Relaxed crystal structures

KFe(HAsO4)(H2AsO4)2·H2O (Pc), relaxed in r2SCAN+U+rVV10:
{"group": "Pc", "cell": {"a": 4.694, "b": 8.607, "c": 14.096, "beta": 104.52}, "sites": [["K", "2a", -0.0206, 0.006, -0.0016], ["Fe", "2a", 0.1151, 0.2224, 0.2395], ["H", "2a", 0.0787, 0.492, 0.9732], ["H", "2a", 0.257, 0.4166, 0.775], ["H", "2a", 0.2808, 0.2301, 0.6736], ["H", "2a", 0.5359, 0.3379, 0.5203], ["H", "2a", 0.6773, 0.3194, 0.9537], ["H", "2a", 0.9306, 0.2364, 0.793], ["H", "2a", 0.9755, 0.4226, 0.6948], ["As", "2a", 0.5071, 0.3487, 0.0893], ["As", "2a", 0.608, 0.0389, 0.7358], ["As", "2a", 0.7191, 0.3472, 0.3869], ["O", "2a", 0.1129, 0.3465, 0.7337], ["O", "2a", 0.2766, 0.2226, 0.1221], ["O", "2a", 0.3464, 0.4822, 0.5486], ["O", "2a", 0.3892, 0.1502, 0.6444], ["O", "2a", 0.4061, 0.3903, 0.3043], ["O", "2a", 0.412, 0.059, 0.2999], ["O", "2a", 0.5781, 0.2487, 0.9901], ["O", "2a", 0.6592, 0.265, 0.4916], ["O", "2a", 0.8072, 0.1652, 0.8224], ["O", "2a", 0.8218, 0.3861, 0.1745], ["O", "2a", 0.8286, 0.0547, 0.1787], ["O", "2a", 0.8815, 0.4752, 0.9191], ["O", "2a", 0.9583, 0.223, 0.3588]]}

FeO(OH) (Cmc21), relaxed in r2SCAN+U+rVV10:
{"group": "Cmc2_1", "cell": {"a": 3.063, "b": 12.39, "c": 3.882}, "sites": [["Fe", "4a", 0, 0.6765, 0.25], ["O", "4a", 0, 0.2907, 0.2506], ["O", "4a", 0, 0.071, 0.2466], ["H", "4a", 0, 0.0179, 0.4402]]}

Fe2In3GaO9 (Cmcm), relaxed in r2SCAN+U+rVV10:
{"group": "Cmcm", "cell": {"a": 3.325, "b": 17.306, "c": 12.125}, "sites": [["In", "4a", 0, 0, 0], ["In", "8f", 0, 0.3333, -0.0024], ["Ga", "4c", 0, 0.1111, 0.25], ["Fe", "4c", 0, 0.4451, 0.25], ["Fe", "4c", 0, 0.7781, 0.25], ["O", "4c", 0, 0.001, 0.25], ["O", "4c", 0, 0.3331, 0.25], ["O", "4c", 0, 0.6654, 0.25], ["O", "8f", 0, 0.1107, 0.0885], ["O", "8f", 0, 0.4439, 0.0851], ["O", "8f", 0, 0.7787, 0.085]]}

MnFeIn2O6 (Pnma), relaxed in r2SCAN+U+rVV10:
{"group": "Pbnm", "cell": {"a": 6.713, "b": 5.815, "c": 11.928}, "sites": [["In", "8d", 0.6255, 0.7528, -0.003], ["Fe", "4c", 0.6242, 0.0856, 0.25], ["Mn", "4c", 0.1186, 0.0794, 0.25], ["O", "4c", 0.6302, 0.7586, 0.25], ["O", "4c", 0.1244, 0.744, 0.25], ["O", "8d", 0.6294, 0.0859, 0.081], ["O", "8d", 0.1191, 0.0806, 0.0901]]}

MnFe3In4O12 (Pmmn), relaxed in r2SCAN+U+rVV10:
{"group": "Pmmn", "origin": 2, "cell": {"a": 6.692, "b": 12.062, "c": 5.794}, "sites": [["In", "4e", 0.25, 0.0025, -0.0027], ["In", "4d", 0, 0, 0.5], ["Mn", "2a", 0.25, 0.25, 0.3318], ["Fe", "2b", 0.75, 0.25, 0.3342], ["Fe", "4f", 0.5018, 0.25, 0.8319], ["O", "2a", 0.25, 0.25, 0.9886], ["O", "2b", 0.75, 0.25, 0.006], ["O", "4f", 0.5046, 0.25, 0.5027], ["O", "4e", 0.25, 0.0919, 0.3318], ["O", "4e", 0.75, 0.0829, 0.3366], ["O", "8g", 0.5046, 0.0838, 0.8324]]}

MnFe3In4O12 (Pmma), relaxed in r2SCAN+U+rVV10:
{"group": "Pmma", "cell": {"a": 12.055, "b": 6.692, "c": 5.796}, "sites": [["In", "2a", 0, 0, 0], ["In", "2b", 0, 0.5, 0], ["In", "4h", 0, 0.2514, 0.5], ["Mn", "2e", 0.25, 0, 0.3362], ["Fe", "2f", 0.25, 0.5, 0.3315], ["Fe", "4k", 0.25, 0.249, 0.8323], ["O", "2e", 0.25, 0, 0.9944], ["O", "2f", 0.25, 0.5, 0.0007], ["O", "4k", 0.25, 0.2555, 0.5032], ["O", "4i", 0.0907, 0, 0.3372], ["O", "4j", 0.0844, 0.5, 0.3316], ["O", "8l", 0.0837, 0.2475, 0.8321]]}

MnFe3ScIn3O12 (Pmma), relaxed in r2SCAN+U+rVV10:
{"group": "Pmma", "cell": {"a": 11.973, "b": 6.683, "c": 5.786}, "sites": [["In", "2a", 0, 0, 0], ["Sc", "2b", 0, 0.5, 0], ["In", "4h", 0, 0.2527, 0.5], ["Mn", "2e", 0.25, 0, 0.3358], ["Fe", "2f", 0.25, 0.5, 0.3314], ["Fe", "4k", 0.25, 0.2493, 0.8324], ["O", "2e", 0.25, 0, 0.9941], ["O", "2f", 0.25, 0.5, 0.0011], ["O", "4k", 0.25, 0.2553, 0.503], ["O", "4i", 0.09, 0, 0.3374], ["O", "4j", 0.0836, 0.5, 0.326], ["O", "8l", 0.0829, 0.2522, 0.8351]]}

MnFe4In5O15 (Cmcm), relaxed in r2SCAN+U+rVV10:
{"group": "Cmcm", "cell": {"a": 16.72, "b": 5.791, "c": 12.08}, "sites": [["In", "4a", 0, 0, 0], ["In", "8e", 0.1998, 0, 0], ["In", "8e", 0.3992, 0, 0], ["Mn", "4c", 0, 0.3366, 0.25], ["Fe", "8g", 0.2004, 0.3312, 0.25], ["Fe", "8g", 0.4006, 0.332, 0.25], ["O", "4c", 0, 0.9944, 0.25], ["O", "8g", 0.199, 0.0016, 0.25], ["O", "8g", 0.3975, 0.0028, 0.25], ["O", "8f", 0, 0.3375, 0.0909], ["O", "16h", 0.2005, 0.3327, 0.0851], ["O", "16h", 0.4011, 0.3315, 0.0836]]}

CuFeInO4 (P2/m), relaxed in r2SCAN+U+rVV10:
{"group": "P2/m", "cell": {"a": 5.819, "b": 3.393, "c": 8.409, "beta": 102.71}, "sites": [["In", "1a", 0, 0, 0], ["In", "1e", 0.5, 0.5, 0], ["Fe", "2m", 0.2132, 0, 0.6362], ["Cu", "2n", 0.7155, 0.5, 0.6427], ["O", "2m", 0.2968, 0, 0.8742], ["O", "2n", 0.7917, 0.5, 0.8767], ["O", "2m", 0.1165, 0, 0.3815], ["O", "2n", 0.6445, 0.5, 0.395]]}

CuFeInO4 (P2/m), relaxed in HSE06+D3:
{"group": "P2/m", "cell": {"a": 5.805, "b": 3.37, "c": 8.384, "beta": 102.83}, "sites": [["In", "1a", 0, 0, 0], ["In", "1e", 0.5, 0.5, 0], ["Fe", "2m", 0.2124, 0, 0.6365], ["Cu", "2n", 0.7156, 0.5, 0.6433], ["O", "2m", 0.2966, 0, 0.8739], ["O", "2n", 0.7912, 0.5, 0.8776], ["O", "2m", 0.1147, 0, 0.3815], ["O", "2n", 0.6458, 0.5, 0.3943]]}

FeIn2GaO6 (Pmma), relaxed in r2SCAN+U+rVV10:
{"group": "Pmma", "cell": {"a": 12.098, "b": 3.322, "c": 11.522}, "sites": [["In", "2a", 0, 0, 0], ["In", "2c", 0, 0, 0.5], ["In", "4j", -0.0028, 0.5, 0.2496], ["Fe", "2e", 0.25, 0, 0.1661], ["Fe", "2f", 0.25, 0.5, 0.4177], ["Ga", "2e", 0.25, 0, 0.6681], ["Ga", "2f", 0.25, 0.5, 0.9162], ["O", "2e", 0.25, 0, 0.9974], ["O", "2f", 0.25, 0.5, 0.2491], ["O", "2e", 0.25, 0, 0.5022], ["O", "2f", 0.25, 0.5, 0.7505], ["O", "4i", 0.0843, 0, 0.1673], ["O", "4j", 0.085, 0.5, 0.4156], ["O", "4i", 0.0888, 0, 0.6661], ["O", "4j", 0.088, 0.5, 0.9177]]}

MnFe3In4O12 (P21/m), relaxed in r2SCAN+U+rVV10:
{"group": "P2_1/m", "cell": {"a": 6.693, "b": 12.056, "c": 5.794, "beta": 89.96}, "sites": [["In", "4f", 0.8743, 0.0003, 0.7475], ["In", "4f", 0.3757, -0.0025, 0.7506], ["Mn", "2e", 0.8791, 0.25, 0.081], ["Fe", "2e", 0.3753, 0.25, 0.0822], ["Fe", "2e", 0.1244, 0.25, 0.5848], ["Fe", "2e", 0.623, 0.25, 0.5815], ["O", "2e", 0.8737, 0.25, 0.7412], ["O", "2e", 0.3754, 0.25, 0.7538], ["O", "2e", 0.1301, 0.25, 0.2571], ["O", "2e", 0.62, 0.25, 0.2493], ["O", "4f", 0.8788, 0.0911, 0.0809], ["O", "4f", 0.3711, 0.0832, 0.081], ["O", "4f", 0.1263, 0.083, 0.5887], ["O", "4f", 0.6236, 0.0851, 0.5829]]}

MnFe3In4O12 (C2/c), relaxed in r2SCAN+U+rVV10:
{"group": "I2/a", "cell": {"a": 9.827, "b": 9.66, "c": 9.85, "beta": 90.54}, "sites": [["Mn", "4d", 0.25, 0.25, 0.25], ["Fe", "4c", 0.25, 0.75, 0.25], ["Fe", "4e", 0.25, 0.4699, 0], ["Fe", "4e", 0.25, 0.9656, 0], ["In", "8f", 0.4634, 0.0015, 0.2506], ["In", "8f", 0.0009, 0.2497, 0.4693], ["O", "8f", 0.3762, 0.167, 0.3727], ["O", "8f", 0.3824, 0.4008, 0.1389], ["O", "8f", 0.1674, 0.3818, 0.3887], ["O", "8f", 0.3813, 0.8394, 0.121], ["O", "8f", 0.3766, 0.6069, 0.3506], ["O", "8f", 0.1676, 0.6162, 0.1115]]}
